Relaxed structures from a DFT study of a Si vacancy near the interface of SiO2 on 4H-SiC(11-20)

They can include metastable forms and reference structures, such as a clean host or a free molecule. Learned potentials proposed many of the starting structures, and made any amorphous part.

A periodic cell (C80H4O57Si105, charge +2), relaxed in r2SCAN:
246
Lattice="10.6618 0 0 0 10.0772 0 0.455 0.5969 26.1351" pbc="T T T"
C 8.059 2.179 0.471
Si 2.754 0.219 0.572
C 2.764 2.141 0.572
Si 7.902 0.322 0.699
Si 6.251 2.699 0.749
C 0.855 4.607 0.743
Si 4.51 5.162 0.729
C 4.683 7.135 0.72
C 9.971 7.282 0.667
C 0.98 9.595 0.69
Si 0.958 2.707 0.754
C 6.244 4.546 0.815
Si 9.838 5.409 0.754
C 6.162 7.171 0.798
Si 1.129 7.751 0.818
O 6.331 9.962 0.927
C 7.022 7.171 2.025
Si 8.953 2.774 2.125
Si 8.925 7.814 2.134
C 8.9 9.7 2.109
Si 0.049 0.225 2.195
C 0.046 2.11 2.233
Si 3.614 2.722 2.189
C 3.591 4.615 2.229
C 8.943 4.678 2.232
C 3.624 9.671 2.157
Si 5.379 0.258 2.255
C 5.377 2.112 2.276
Si 1.822 5.235 2.264
Si 7.153 5.206 2.286
C 1.916 7.11 2.308
Si 3.674 7.776 2.265
Si 2.723 0.215 3.738
Si 8.046 0.237 3.733
C 2.715 2.108 3.725
C 8.058 2.132 3.688
C 9.792 7.166 3.698
Si 6.253 7.783 3.737
C 0.941 9.658 3.726
C 6.275 9.662 3.741
Si 0.935 2.731 3.785
Si 6.276 2.736 3.791
C 0.935 4.619 3.784
C 6.267 4.633 3.799
Si 4.487 5.249 3.79
Si 9.826 5.261 3.786
C 4.511 7.144 3.78
Si 0.944 7.772 3.779
C 7.175 7.146 5.246
Si 5.389 0.207 5.308
Si 10.726 0.212 5.297
C 5.393 2.103 5.306
C 10.72 2.102 5.303
Si 3.61 2.722 5.296
Si 8.948 2.732 5.284
C 3.607 4.612 5.303
C 8.944 4.621 5.301
Si 1.831 5.245 5.327
Si 7.172 5.254 5.33
C 1.824 7.142 5.304
Si 3.604 7.769 5.315
Si 8.943 7.777 5.281
C 3.609 9.657 5.274
C 8.945 9.666 5.253
Si 2.726 0.203 6.838
Si 8.061 0.206 6.827
C 2.728 2.095 6.823
C 8.061 2.1 6.814
C 6.285 4.612 6.846
Si 9.841 5.242 6.85
C 4.508 7.134 6.821
C 9.836 7.14 6.809
Si 6.284 7.761 6.823
C 0.95 9.649 6.826
C 6.285 9.647 6.822
Si 0.951 2.72 6.859
Si 6.284 2.722 6.857
C 0.953 4.608 6.85
Si 4.508 5.239 6.854
Si 0.951 7.761 6.852
C 7.184 7.128 8.346
Si 5.399 0.193 8.382
Si 10.729 0.197 8.386
C 5.4 2.088 8.382
C 10.729 2.091 8.39
Si 3.621 2.71 8.378
Si 8.954 2.715 8.379
C 3.627 4.598 8.381
C 8.959 4.603 8.372
Si 1.852 5.232 8.398
Si 7.184 5.233 8.39
C 1.852 7.128 8.369
Si 3.629 7.75 8.374
Si 8.959 7.755 8.369
C 3.623 9.638 8.361
C 8.953 9.643 8.353
C 2.734 2.075 9.898
C 8.066 2.082 9.908
Si 0.96 2.706 9.948
Si 6.29 2.703 9.937
C 0.974 4.593 9.931
C 6.304 4.592 9.922
Si 4.528 5.22 9.931
Si 9.861 5.226 9.916
C 4.533 7.113 9.884
C 9.863 7.121 9.893
Si 0.974 7.746 9.921
Si 6.308 7.744 9.903
C 0.957 9.638 9.916
C 6.291 9.632 9.906
Si 2.735 10.259 9.917
Si 8.068 10.264 9.911
Si 3.621 2.688 11.44
C 8.986 4.588 11.445
C 1.877 7.111 11.439
C 7.229 7.111 11.419
Si 3.653 7.72 11.427
Si 9 7.743 11.449
C 3.628 9.61 11.445
C 8.959 9.629 11.439
C 5.396 2.073 11.472
C 10.727 2.088 11.501
Si 8.956 2.7 11.456
C 3.647 4.57 11.467
Si 1.881 5.218 11.478
Si 7.207 5.215 11.461
Si 5.394 10.258 11.456
Si 10.734 10.267 11.474
C 2.696 2.038 12.918
C 4.606 7.033 12.89
Si 6.34 7.737 12.942
C 8.041 2.046 12.979
Si 6.288 2.685 13.034
C 1.041 4.621 13.049
C 6.334 4.568 13.016
Si 4.555 5.156 13.026
Si 9.908 5.232 12.968
C 9.909 7.115 12.988
Si 1.029 7.743 13.001
C 0.956 9.62 13.005
C 6.264 9.626 12.979
Si 2.723 10.234 12.989
Si 8.042 10.226 12.982
Si 0.978 2.724 13.06
Si 8.935 2.723 14.428
Si 3.824 7.674 14.395
Si 3.531 2.583 14.453
C 8.998 4.602 14.473
Si 7.247 5.29 14.495
C 7.222 7.149 14.482
C 2.039 7.197 14.51
Si 8.98 7.696 14.522
C 3.686 9.515 14.471
C 8.946 9.552 14.464
Si 10.659 10.203 14.521
C 5.323 2.023 14.56
C 10.681 2.024 14.575
C 3.694 4.486 14.641
Si 1.954 5.319 14.612
Si 5.415 10.207 14.579
H 8.449 9.929 15.366
H 2.84 2.05 15.643
O 4.726 7.249 15.734
O 0.917 5.053 15.835
O 9.657 6.912 15.849
O 6.165 9.445 15.837
O 3.021 9.476 15.793
O 8.405 2.325 15.946
O 5.468 2.651 15.877
O 6.409 4.992 15.867
Si 9.971 5.301 15.918
Si 1.762 8.386 15.939
O 0.52 9.428 15.871
O 0.301 2.431 15.976
Si 4.987 4.231 16.044
Si 6.268 7.797 15.959
Si 9.641 2.785 16.918
O 9.556 4.4 17.222
O 1.749 7.523 17.3
O 6.964 7.426 17.394
O 4.49 4.436 17.566
O 9.646 1.981 18.288
Si 1.92 7.71 18.884
Si 7.302 8.006 18.874
O 8.784 8.686 18.916
Si 4.718 4.188 19.136
O 3.503 7.972 19.12
O 6.067 9.009 19.183
O 0.845 8.86 19.286
O 4.128 2.797 19.645
O 6.273 4.165 19.563
O 3.929 10.37 19.609
O 1.589 6.414 19.813
Si 4.587 8.939 19.811
Si 9.472 1.991 19.878
Si 10.032 9.08 19.888
O 3.97 5.338 19.973
O 7.291 6.947 20.111
O 7.973 2.335 20.336
O 9.863 0.522 20.384
Si 3.571 1.562 20.473
O 1.979 1.738 20.578
O 10.418 3.092 20.582
Si 7.068 3.56 20.833
Si 2.626 5.653 20.803
Si 1.161 2.897 21.323
O 9.969 8.209 21.268
O 1.937 4.311 21.373
O 4.733 8.552 21.384
O 7.87 4.806 21.478
Si 7.246 6.289 21.581
O 4.172 1.354 21.979
O 6.15 2.986 22.032
O 3.104 6.568 22.072
O 5.747 6.277 22.213
Si 4.509 7.313 22.387
Si 9.149 8.319 22.621
O 8.118 7.093 22.712
O 8.32 9.723 22.731
Si 5.273 2.011 22.942
O 0.973 2.361 22.854
O 6.246 0.904 23.718
Si 7.835 0.691 23.816
O 8.519 2.13 23.82
O 4.527 7.907 23.912
O 10.096 8.333 23.943
O 4.521 2.851 24.086
Si 0.871 3.291 24.148
O 10.123 4.083 24.082
O 2.261 4.119 24.314
O 7.55 4.575 24.421
Si 8.759 3.462 24.729
Si 3.629 3.694 25.11
O 8.617 10.092 25.336
Si 4.067 8.414 25.353
Si 10.106 9.021 25.379
O 4.307 5.137 25.505
Si 7.641 5.771 25.537
O 3.98 10.053 25.493
O 0.709 2.577 25.598
O 0.6 10.158 25.583
H 5.963 2.81 25.725
O 9.242 5.771 25.673
O 2.552 7.866 25.694
O 7.224 7.438 25.762
H 1.839 5.589 26.003

A periodic cell (C80H4O57Si105, charge +1, net moment 1 μB), relaxed in r2SCAN:
246
Lattice="10.6618 0 0 0 10.0772 0 0.455 0.5969 26.1351" pbc="T T T"
C 8.086 2.084 0.496
Si 2.835 0.162 0.612
C 2.822 2.084 0.583
Si 7.989 0.206 0.732
Si 4.566 5.106 0.735
C 4.757 7.078 0.743
C 10.072 7.211 0.704
C 1.082 9.525 0.72
Si 1.008 2.628 0.753
Si 6.299 2.622 0.773
C 0.915 4.53 0.758
C 6.302 4.48 0.829
Si 9.906 5.352 0.761
C 6.24 7.112 0.817
Si 1.208 7.685 0.856
O 6.402 9.877 0.988
Si 8.997 2.709 2.12
C 7.093 7.116 2.052
Si 9.003 7.766 2.15
Si 0.102 0.164 2.205
C 0.098 2.052 2.245
Si 3.669 2.67 2.201
C 3.654 4.561 2.246
C 8.999 4.619 2.242
C 3.699 9.618 2.197
C 8.964 9.649 2.204
Si 5.453 0.2 2.287
C 5.426 2.055 2.306
Si 1.882 5.173 2.278
Si 7.211 5.151 2.297
C 1.992 7.045 2.35
Si 3.743 7.721 2.288
C 2.765 2.061 3.742
C 8.111 2.086 3.711
C 9.853 7.114 3.729
C 1.003 9.609 3.747
Si 2.782 0.167 3.756
Si 8.111 0.188 3.773
Si 0.983 2.68 3.791
Si 6.33 2.689 3.808
C 0.988 4.567 3.802
C 6.323 4.586 3.819
Si 4.546 5.203 3.802
Si 9.879 5.211 3.795
C 4.577 7.097 3.808
Si 1.004 7.722 3.798
Si 6.319 7.739 3.755
C 6.336 9.616 3.786
Si 0.117 0.17 5.311
Si 5.442 0.168 5.331
C 0.107 2.061 5.321
C 5.441 2.065 5.33
Si 3.659 2.683 5.306
Si 8.997 2.692 5.295
C 3.658 4.573 5.32
C 8.996 4.581 5.32
Si 1.881 5.205 5.338
Si 7.225 5.215 5.344
C 1.879 7.101 5.333
C 7.231 7.107 5.275
Si 3.659 7.73 5.331
Si 9 7.737 5.301
C 3.662 9.618 5.302
C 8.999 9.625 5.299
C 2.773 2.064 6.84
C 8.106 2.069 6.836
C 4.558 7.103 6.845
C 9.886 7.108 6.838
Si 6.334 7.731 6.841
C 0.998 9.618 6.85
Si 2.774 0.171 6.853
Si 8.11 0.174 6.851
Si 0.995 2.688 6.87
Si 6.329 2.691 6.871
C 0.999 4.576 6.868
C 6.332 4.582 6.865
Si 4.555 5.208 6.865
Si 9.888 5.211 6.863
Si 1 7.73 6.87
C 6.333 9.617 6.852
C 5.44 2.066 8.402
C 10.769 2.068 8.408
Si 3.661 2.688 8.389
Si 8.995 2.692 8.393
C 3.669 4.576 8.395
C 9.001 4.581 8.39
Si 1.894 5.209 8.41
Si 7.226 5.211 8.404
C 1.895 7.105 8.395
C 7.228 7.105 8.371
Si 3.672 7.728 8.389
Si 9.003 7.732 8.388
C 3.665 9.616 8.384
C 8.995 9.62 8.384
Si 5.442 10.248 8.399
Si 10.771 10.251 8.4
C 2.769 2.061 9.913
C 8.103 2.068 9.928
C 1.01 4.579 9.946
C 6.341 4.579 9.938
Si 4.565 5.206 9.938
Si 9.897 5.211 9.93
C 4.571 7.1 9.905
C 9.901 7.107 9.918
Si 1.012 7.732 9.938
Si 6.346 7.73 9.92
C 0.994 9.624 9.937
C 6.328 9.619 9.93
Si 2.772 10.245 9.931
Si 8.105 10.249 9.93
Si 0.995 2.692 9.962
Si 6.327 2.69 9.952
C 7.262 7.107 11.444
Si 3.686 7.716 11.44
C 5.428 2.069 11.492
C 10.757 2.083 11.521
Si 3.651 2.682 11.45
Si 8.987 2.694 11.473
C 3.679 4.565 11.47
C 9.017 4.582 11.46
Si 1.912 5.212 11.488
Si 7.24 5.21 11.474
C 1.911 7.106 11.463
Si 9.033 7.738 11.466
C 3.661 9.606 11.464
C 8.991 9.624 11.462
Si 5.426 10.254 11.472
Si 10.766 10.261 11.489
C 2.721 2.038 12.929
C 4.634 7.038 12.907
C 8.069 2.05 13.002
C 6.363 4.574 13.027
Si 4.582 5.162 13.019
Si 9.935 5.233 12.981
C 9.937 7.116 13.008
Si 1.057 7.746 13.02
Si 6.368 7.742 12.963
C 0.983 9.622 13.022
C 6.291 9.633 13
Si 2.75 10.236 13.003
Si 8.069 10.23 13.001
Si 1.003 2.727 13.079
Si 6.315 2.692 13.053
C 1.065 4.623 13.059
Si 3.845 7.683 14.408
Si 3.551 2.597 14.458
Si 8.958 2.732 14.452
C 9.022 4.612 14.487
Si 7.274 5.303 14.507
C 2.061 7.207 14.535
C 7.247 7.163 14.509
Si 9.007 7.704 14.54
C 3.709 9.525 14.489
C 8.973 9.559 14.48
Si 10.683 10.215 14.533
C 5.34 2.044 14.583
C 10.702 2.035 14.605
C 3.709 4.502 14.606
Si 1.976 5.329 14.613
Si 5.434 10.226 14.597
H 8.479 9.935 15.384
H 2.847 2.083 15.648
O 4.746 7.263 15.744
O 0.944 5.053 15.839
O 3.044 9.483 15.813
O 5.449 2.698 15.898
O 6.425 5.009 15.87
Si 9.999 5.312 15.929
O 9.687 6.923 15.863
O 0.545 9.452 15.883
O 6.185 9.468 15.851
O 8.42 2.342 15.969
O 0.31 2.428 16.015
Si 4.976 4.293 16.007
Si 6.282 7.821 15.984
Si 1.777 8.402 15.966
Si 9.648 2.802 16.956
O 9.578 4.423 17.233
O 1.703 7.576 17.343
O 6.93 7.492 17.441
O 4.368 4.64 17.453
O 9.618 2.052 18.352
Si 1.811 7.797 18.933
Si 7.204 8.139 18.913
O 8.672 8.847 18.94
Si 4.592 4.275 19.002
O 3.398 8.027 19.186
O 5.922 9.106 19.175
O 4.07 2.786 19.265
O 0.722 8.95 19.299
O 6.163 4.327 19.369
O 3.714 10.418 19.684
Si 9.31 2.075 19.932
O 1.467 6.508 19.86
Si 4.463 9.029 19.863
Si 9.917 9.183 19.946
O 3.778 5.276 19.953
Si 3.32 1.765 20.233
O 1.734 2.044 20.217
O 7.764 2.416 20.238
O 7.23 7.106 20.155
O 9.732 0.622 20.457
O 10.165 3.189 20.729
Si 6.912 3.712 20.668
Si 2.497 5.709 20.828
Si 0.995 2.998 21.29
O 7.803 4.88 21.333
O 9.867 8.289 21.298
O 1.721 4.433 21.432
O 4.647 8.627 21.422
Si 7.22 6.36 21.585
O 3.706 1.871 21.801
O 5.822 3.334 21.785
O 3.068 6.601 22.07
O 5.707 6.33 22.173
Si 4.472 7.351 22.391
Si 5.011 2.256 22.641
O 8.123 7.054 22.75
Si 9.076 8.362 22.691
O 1 2.307 22.774
O 8.157 9.685 22.765
O 5.919 0.948 22.862
Si 7.278 0.617 23.684
O 8.125 2.019 23.847
O 4.547 7.886 23.928
O 10.108 8.331 23.945
O 4.56 2.876 24.06
Si 0.86 3.14 24.143
O 10.045 3.805 24.072
O 2.234 4.019 24.329
O 7.564 4.526 24.437
Si 8.646 3.272 24.715
Si 3.637 3.655 25.11
Si 4.14 8.368 25.392
Si 10.224 8.976 25.411
O 4.31 5.098 25.527
O 0.868 9.984 25.53
O 4.06 10.005 25.531
O 0.764 2.451 25.614
Si 7.725 5.701 25.554
O 8.915 9.938 25.619
O 9.33 5.704 25.663
H 5.989 2.74 25.754
O 7.295 7.364 25.796
O 2.649 7.786 25.754
H 1.897 5.523 26.021

A periodic cell (C80H4O57Si105), relaxed in r2SCAN:
246
Lattice="10.6618 0 0 0 10.0772 0 0.455 0.5969 26.1351" pbc="T T T"
Si 6.68 9.2 0.289
C 8.144 2.366 0.511
Si 2.778 0.143 0.61
C 2.825 2.064 0.58
Si 4.576 5.151 0.736
C 4.709 7.056 0.683
C 6.272 7.394 0.662
C 1.021 9.51 0.749
Si 1.015 2.619 0.759
Si 6.336 2.652 0.781
C 0.921 4.51 0.773
C 6.308 4.516 0.838
Si 9.9 5.314 0.799
C 10.066 7.158 0.775
Si 1.176 7.662 0.872
Si 9.017 2.683 2.134
C 7.144 7.071 2.064
Si 5.511 0.147 2.193
Si 0.115 0.161 2.237
Si 3.698 2.646 2.188
C 3.672 4.53 2.246
Si 3.755 7.698 2.248
Si 8.997 7.723 2.203
C 3.693 9.6 2.179
C 0.122 2.04 2.261
C 5.467 2.021 2.282
C 9.012 4.6 2.289
Si 1.903 5.151 2.281
Si 7.222 5.178 2.3
C 2.001 7.026 2.352
C 9.091 9.557 2.43
Si 2.816 0.148 3.748
C 2.796 2.039 3.743
C 8.129 2.07 3.731
Si 6.354 7.708 3.722
Si 8.107 0.185 3.784
Si 1.012 2.662 3.794
Si 6.35 2.669 3.798
C 1.013 4.547 3.817
C 6.338 4.555 3.824
Si 4.566 5.18 3.789
Si 9.901 5.186 3.817
C 4.597 7.079 3.787
C 9.892 7.082 3.784
Si 1.028 7.702 3.807
C 1.039 9.592 3.779
C 6.349 9.592 3.766
Si 5.459 0.148 5.308
Si 0.133 0.152 5.318
C 0.127 2.043 5.329
C 5.46 2.043 5.328
Si 3.681 2.666 5.299
Si 9.014 2.674 5.3
C 3.679 4.557 5.324
C 9.012 4.559 5.342
Si 1.905 5.187 5.341
Si 7.238 5.191 5.337
C 1.907 7.083 5.344
C 7.247 7.086 5.278
Si 3.688 7.709 5.313
Si 9.016 7.718 5.317
C 3.685 9.596 5.303
C 9.014 9.607 5.332
C 2.791 2.048 6.841
C 8.122 2.052 6.848
C 4.577 7.086 6.845
Si 6.353 7.713 6.832
C 6.347 9.6 6.849
Si 2.793 10.231 6.846
Si 8.122 0.16 6.862
Si 1.013 2.672 6.869
Si 6.345 2.674 6.865
C 1.017 4.561 6.877
C 6.348 4.564 6.872
Si 4.572 5.191 6.86
Si 9.904 5.194 6.869
C 9.905 7.091 6.859
Si 1.02 7.713 6.871
C 1.016 9.602 6.862
C 5.455 2.052 8.404
C 10.784 2.054 8.414
Si 3.676 2.673 8.384
Si 9.009 2.679 8.395
C 3.685 4.562 8.398
C 9.016 4.566 8.402
Si 1.91 5.195 8.41
Si 7.241 5.197 8.402
C 1.913 7.091 8.404
C 7.244 7.092 8.376
Si 3.69 7.713 8.382
Si 9.019 7.718 8.394
C 3.68 9.601 8.386
C 9.01 9.606 8.398
Si 5.456 10.233 8.39
Si 10.787 10.237 8.402
C 2.783 2.049 9.914
C 8.115 2.056 9.935
Si 6.339 2.679 9.948
C 6.355 4.568 9.943
Si 4.579 5.194 9.934
Si 9.911 5.2 9.932
C 4.586 7.088 9.908
C 9.916 7.095 9.929
Si 1.027 7.721 9.94
Si 6.361 7.719 9.917
C 1.008 9.612 9.944
C 6.341 9.608 9.931
Si 2.787 10.233 9.927
Si 8.118 10.238 9.933
Si 1.009 2.68 9.961
C 1.024 4.568 9.953
Si 3.663 2.673 11.447
C 7.275 7.098 11.449
Si 3.7 7.707 11.439
C 5.439 2.061 11.494
C 10.768 2.074 11.526
Si 8.998 2.685 11.473
C 3.691 4.556 11.47
C 9.03 4.573 11.467
Si 1.925 5.203 11.488
Si 7.252 5.201 11.474
C 1.924 7.097 11.47
Si 9.046 7.729 11.469
C 3.673 9.597 11.466
C 9.003 9.615 11.469
Si 5.438 10.245 11.468
Si 10.778 10.252 11.489
C 2.73 2.031 12.929
C 4.645 7.032 12.911
C 8.078 2.043 13.005
C 6.374 4.568 13.03
Si 4.592 5.156 13.013
Si 9.945 5.227 12.982
C 9.949 7.11 13.014
Si 1.069 7.74 13.023
Si 6.38 7.736 12.963
C 0.994 9.616 13.025
C 6.301 9.627 13.001
Si 2.76 10.229 13.001
Si 8.08 10.223 13.001
Si 1.012 2.721 13.081
Si 6.325 2.686 13.051
C 1.076 4.618 13.062
Si 3.856 7.678 14.412
Si 3.56 2.594 14.454
Si 8.964 2.73 14.453
C 9.032 4.609 14.49
Si 7.283 5.3 14.508
C 2.072 7.204 14.545
C 7.258 7.16 14.513
Si 9.018 7.699 14.541
C 3.718 9.52 14.49
C 8.983 9.555 14.483
Si 10.692 10.214 14.53
C 5.348 2.041 14.581
C 10.708 2.033 14.61
C 3.718 4.498 14.596
Si 1.986 5.324 14.613
Si 5.444 10.223 14.592
H 8.491 9.931 15.387
H 2.857 2.085 15.647
O 4.759 7.265 15.749
O 0.955 5.047 15.841
O 3.055 9.482 15.816
O 6.196 9.472 15.848
O 5.456 2.699 15.896
O 6.432 5.008 15.872
Si 10.009 5.309 15.93
O 9.699 6.92 15.866
O 0.555 9.462 15.882
O 8.419 2.343 15.967
O 0.307 2.42 16.027
Si 4.979 4.295 15.995
Si 6.295 7.826 15.986
Si 1.783 8.407 15.971
Si 9.641 2.802 16.962
O 9.582 4.424 17.233
O 4.34 4.657 17.421
O 6.948 7.515 17.445
O 1.675 7.607 17.359
O 9.581 2.066 18.364
Si 7.183 8.17 18.924
Si 4.57 4.313 18.974
Si 1.767 7.832 18.952
O 8.647 8.882 18.992
O 4.039 2.829 19.246
O 3.35 8.072 19.204
O 5.886 9.125 19.15
O 6.151 4.371 19.305
O 0.676 8.976 19.338
O 3.71 10.463 19.669
O 1.426 6.524 19.849
Si 9.273 2.122 19.947
O 3.757 5.328 19.907
Si 4.436 9.064 19.865
Si 9.883 9.226 20.012
Si 3.296 1.804 20.219
O 1.706 2.061 20.195
O 7.727 2.474 20.246
O 7.188 7.138 20.157
O 9.686 0.673 20.49
Si 6.872 3.784 20.634
O 10.15 3.23 20.722
Si 2.478 5.732 20.803
Si 0.98 3.016 21.284
O 7.778 4.93 21.306
O 1.725 4.443 21.4
O 9.85 8.38 21.392
O 4.628 8.666 21.419
Si 7.19 6.402 21.595
O 5.715 3.484 21.71
O 3.682 1.921 21.783
O 3.039 6.634 22.032
O 5.675 6.371 22.167
Si 4.435 7.385 22.389
Si 4.994 2.359 22.591
O 6.005 1.12 22.683
O 8.102 7.088 22.739
O 1.003 2.321 22.757
Si 9.024 8.412 22.777
O 8.088 9.717 22.864
Si 7.232 0.749 23.646
O 4.456 7.907 23.912
O 8.175 2.028 23.951
O 10.077 3.837 24.037
O 4.587 2.885 24.052
Si 0.878 3.156 24.137
O 9.991 8.396 24.068
O 2.266 4.013 24.306
O 7.582 4.557 24.421
Si 8.691 3.345 24.75
O 6.531 10.276 24.997
Si 3.655 3.651 25.12
Si 4.061 8.35 25.398
O 4.32 5.083 25.539
O 3.923 9.99 25.5
O 0.78 2.466 25.601
Si 7.716 5.74 25.553
O 7.301 7.337 25.586
Si 10.078 8.957 25.579
O 0.689 10.012 25.628
O 9.336 5.673 25.695
O 2.561 7.764 25.732
H 6.043 2.739 25.761
H 1.892 5.51 26.033
O 8.736 9.759 26.038

A periodic cell (C80H4O57Si105, charge -2), relaxed in r2SCAN:
246
Lattice="10.6618 0 0 0 10.0772 0 0.455 0.5969 26.1351" pbc="T T T"
C 8.149 2.326 0.49
Si 2.752 0.178 0.649
C 2.831 2.092 0.592
Si 6.408 2.686 0.744
Si 4.606 5.249 0.741
Si 1.013 2.624 0.788
C 0.907 4.512 0.783
C 6.307 4.609 0.774
Si 9.878 5.328 0.802
C 4.647 7.201 0.79
C 10.09 7.161 0.797
C 1.017 9.524 0.781
Si 1.173 7.678 0.933
C 6.067 7.96 1.174
Si 8.973 2.692 2.061
Si 10.685 0.154 2.249
C 5.5 1.93 2.219
Si 3.738 2.637 2.175
C 3.688 4.549 2.24
C 7.112 7.203 2.185
Si 8.986 7.831 2.228
C 3.624 9.608 2.234
Si 5.468 10.014 2.242
C 0.103 2.051 2.268
C 8.983 4.639 2.286
Si 1.894 5.146 2.292
Si 7.199 5.269 2.25
Si 3.674 7.72 2.317
C 9.019 9.605 2.331
C 1.961 7.019 2.416
Si 8.134 0.164 3.725
C 2.793 2.059 3.747
C 8.131 2.068 3.724
Si 2.774 0.167 3.777
Si 6.36 2.637 3.752
Si 0.995 2.667 3.784
C 0.996 4.548 3.827
C 6.328 4.558 3.791
Si 4.563 5.191 3.788
Si 9.878 5.209 3.802
C 4.584 7.093 3.827
C 9.867 7.088 3.805
Si 0.983 7.721 3.841
Si 6.356 7.722 3.823
C 1.019 9.608 3.801
C 6.344 9.586 3.833
Si 0.106 0.152 5.319
Si 5.451 0.162 5.323
C 0.117 2.047 5.339
C 5.452 2.055 5.325
Si 3.675 2.676 5.291
Si 8.999 2.672 5.276
C 3.668 4.565 5.333
C 9.001 4.559 5.345
Si 1.89 5.195 5.337
Si 7.227 5.183 5.321
Si 3.67 7.72 5.333
Si 9.004 7.733 5.324
C 3.674 9.609 5.33
C 1.892 7.09 5.373
C 7.238 7.076 5.35
C 8.989 9.618 5.354
Si 2.779 0.161 6.851
Si 8.115 0.163 6.86
C 2.781 2.056 6.851
C 8.113 2.058 6.856
Si 1.001 2.677 6.861
Si 6.338 2.678 6.852
C 1.005 4.566 6.887
C 6.336 4.566 6.876
Si 4.563 5.198 6.856
Si 9.89 5.2 6.859
C 4.566 7.093 6.872
C 9.896 7.096 6.879
Si 1.006 7.721 6.881
Si 6.343 7.719 6.859
C 1.004 9.609 6.882
C 6.336 9.607 6.879
C 5.445 2.058 8.412
C 10.774 2.061 8.425
Si 3.667 2.68 8.38
Si 8.997 2.684 8.386
C 3.675 4.569 8.407
C 9.007 4.572 8.409
Si 1.9 5.202 8.406
Si 7.232 5.202 8.395
C 1.905 7.097 8.423
C 7.236 7.097 8.406
Si 3.679 7.721 8.39
Si 9.011 7.726 8.398
C 3.67 9.609 8.405
C 9 9.614 8.419
Si 5.447 10.24 8.396
Si 10.775 10.243 8.405
C 2.774 2.056 9.924
C 8.107 2.063 9.944
Si 6.331 2.685 9.943
C 6.348 4.574 9.949
Si 4.572 5.201 9.931
Si 9.903 5.206 9.927
C 4.58 7.095 9.923
C 9.911 7.101 9.943
Si 1.02 7.728 9.943
Si 6.355 7.726 9.926
C 6.334 9.615 9.948
Si 2.778 10.24 9.929
Si 8.112 10.245 9.936
Si 1 2.687 9.957
C 1.016 4.574 9.961
C 1.001 9.62 9.96
Si 3.655 2.68 11.445
Si 3.695 7.714 11.441
C 5.432 2.068 11.501
C 10.761 2.081 11.535
Si 8.991 2.692 11.471
C 3.686 4.563 11.477
C 9.024 4.58 11.472
Si 1.919 5.21 11.485
Si 7.247 5.208 11.47
C 1.92 7.104 11.479
C 7.272 7.105 11.462
Si 9.042 7.737 11.471
C 3.668 9.604 11.476
C 8.997 9.623 11.483
Si 5.433 10.253 11.47
Si 10.772 10.259 11.492
C 2.724 2.039 12.935
C 4.645 7.039 12.917
C 8.072 2.052 13.012
Si 6.319 2.694 13.048
C 6.37 4.576 13.034
Si 4.589 5.163 13.011
Si 9.942 5.235 12.978
C 9.948 7.118 13.022
Si 1.068 7.747 13.022
Si 6.379 7.744 12.964
C 0.991 9.624 13.037
C 6.299 9.635 13.008
Si 2.757 10.236 13.001
Si 8.078 10.232 13.006
Si 1.006 2.727 13.079
C 1.072 4.625 13.067
Si 3.859 7.687 14.41
Si 3.556 2.603 14.453
Si 8.962 2.738 14.451
C 9.03 4.619 14.491
Si 7.28 5.31 14.505
C 2.075 7.211 14.541
C 7.258 7.171 14.516
Si 9.017 7.709 14.541
C 3.718 9.53 14.488
C 8.982 9.564 14.494
Si 10.694 10.217 14.54
C 10.705 2.039 14.614
C 5.343 2.05 14.579
C 3.717 4.506 14.601
Si 1.985 5.332 14.61
Si 5.441 10.234 14.587
H 8.49 9.937 15.4
H 2.859 2.101 15.653
O 0.953 5.061 15.841
O 4.762 7.283 15.754
O 3.053 9.496 15.812
O 6.192 9.491 15.85
O 5.462 2.706 15.894
O 6.433 5.018 15.872
Si 10.008 5.323 15.924
O 9.698 6.933 15.87
O 0.556 9.453 15.894
O 0.306 2.437 16.029
O 8.418 2.359 15.971
Si 4.982 4.301 15.994
Si 6.298 7.845 15.984
Si 1.794 8.406 15.966
Si 9.64 2.825 16.96
O 9.581 4.446 17.231
O 1.751 7.575 17.339
O 4.355 4.656 17.424
O 6.968 7.547 17.434
O 9.588 2.096 18.359
Si 1.872 7.856 18.925
Si 7.245 8.181 18.917
Si 4.609 4.306 18.976
O 8.727 8.862 18.965
O 3.457 8.109 19.15
O 0.78 9.027 19.22
O 5.979 9.166 19.184
O 4.016 2.853 19.258
O 6.194 4.297 19.272
O 3.792 10.482 19.681
O 3.852 5.369 19.903
O 1.536 6.582 19.867
Si 4.518 9.083 19.884
Si 9.997 9.242 19.938
Si 9.321 2.132 19.953
O 7.213 7.102 20.099
O 1.743 2.025 20.23
Si 3.337 1.803 20.256
O 7.774 2.447 20.273
O 9.768 0.676 20.431
Si 6.9 3.755 20.636
O 10.207 3.241 20.712
Si 2.571 5.748 20.813
Si 1.032 3.02 21.299
O 1.796 4.446 21.342
O 7.807 4.915 21.259
O 10.081 8.391 21.293
O 4.665 8.668 21.433
Si 7.288 6.409 21.566
O 5.735 3.485 21.701
O 3.739 1.912 21.808
O 3.15 6.606 22.055
O 5.812 6.464 22.235
Si 4.512 7.409 22.453
Si 5.052 2.358 22.629
O 8.36 7.056 22.554
O 6.07 1.119 22.664
Si 9.251 8.391 22.682
O 8.262 9.676 22.727
O 1.058 2.344 22.765
Si 7.304 0.607 23.579
O 10.28 8.318 23.922
O 8.166 1.893 23.997
O 4.423 7.936 23.961
O 4.6 2.935 24.05
O 10.06 3.74 24.062
Si 0.891 3.151 24.172
O 2.274 4.033 24.311
O 7.626 4.456 24.367
O 6.52 9.792 24.697
Si 8.688 3.214 24.845
O 7.298 7.228 24.996
Si 3.67 3.699 25.147
Si 7.738 5.702 25.419
Si 4.042 8.427 25.459
Si 10.235 8.842 25.479
O 3.909 10.066 25.51
O 0.841 2.44 25.615
O 4.304 5.156 25.554
O 8.742 9.416 25.638
O 0.721 10.01 25.63
H 6.041 2.824 25.746
O 9.347 5.774 25.653
Si 7.281 8.734 25.669
O 2.559 7.798 25.776
H 1.884 5.517 26.049
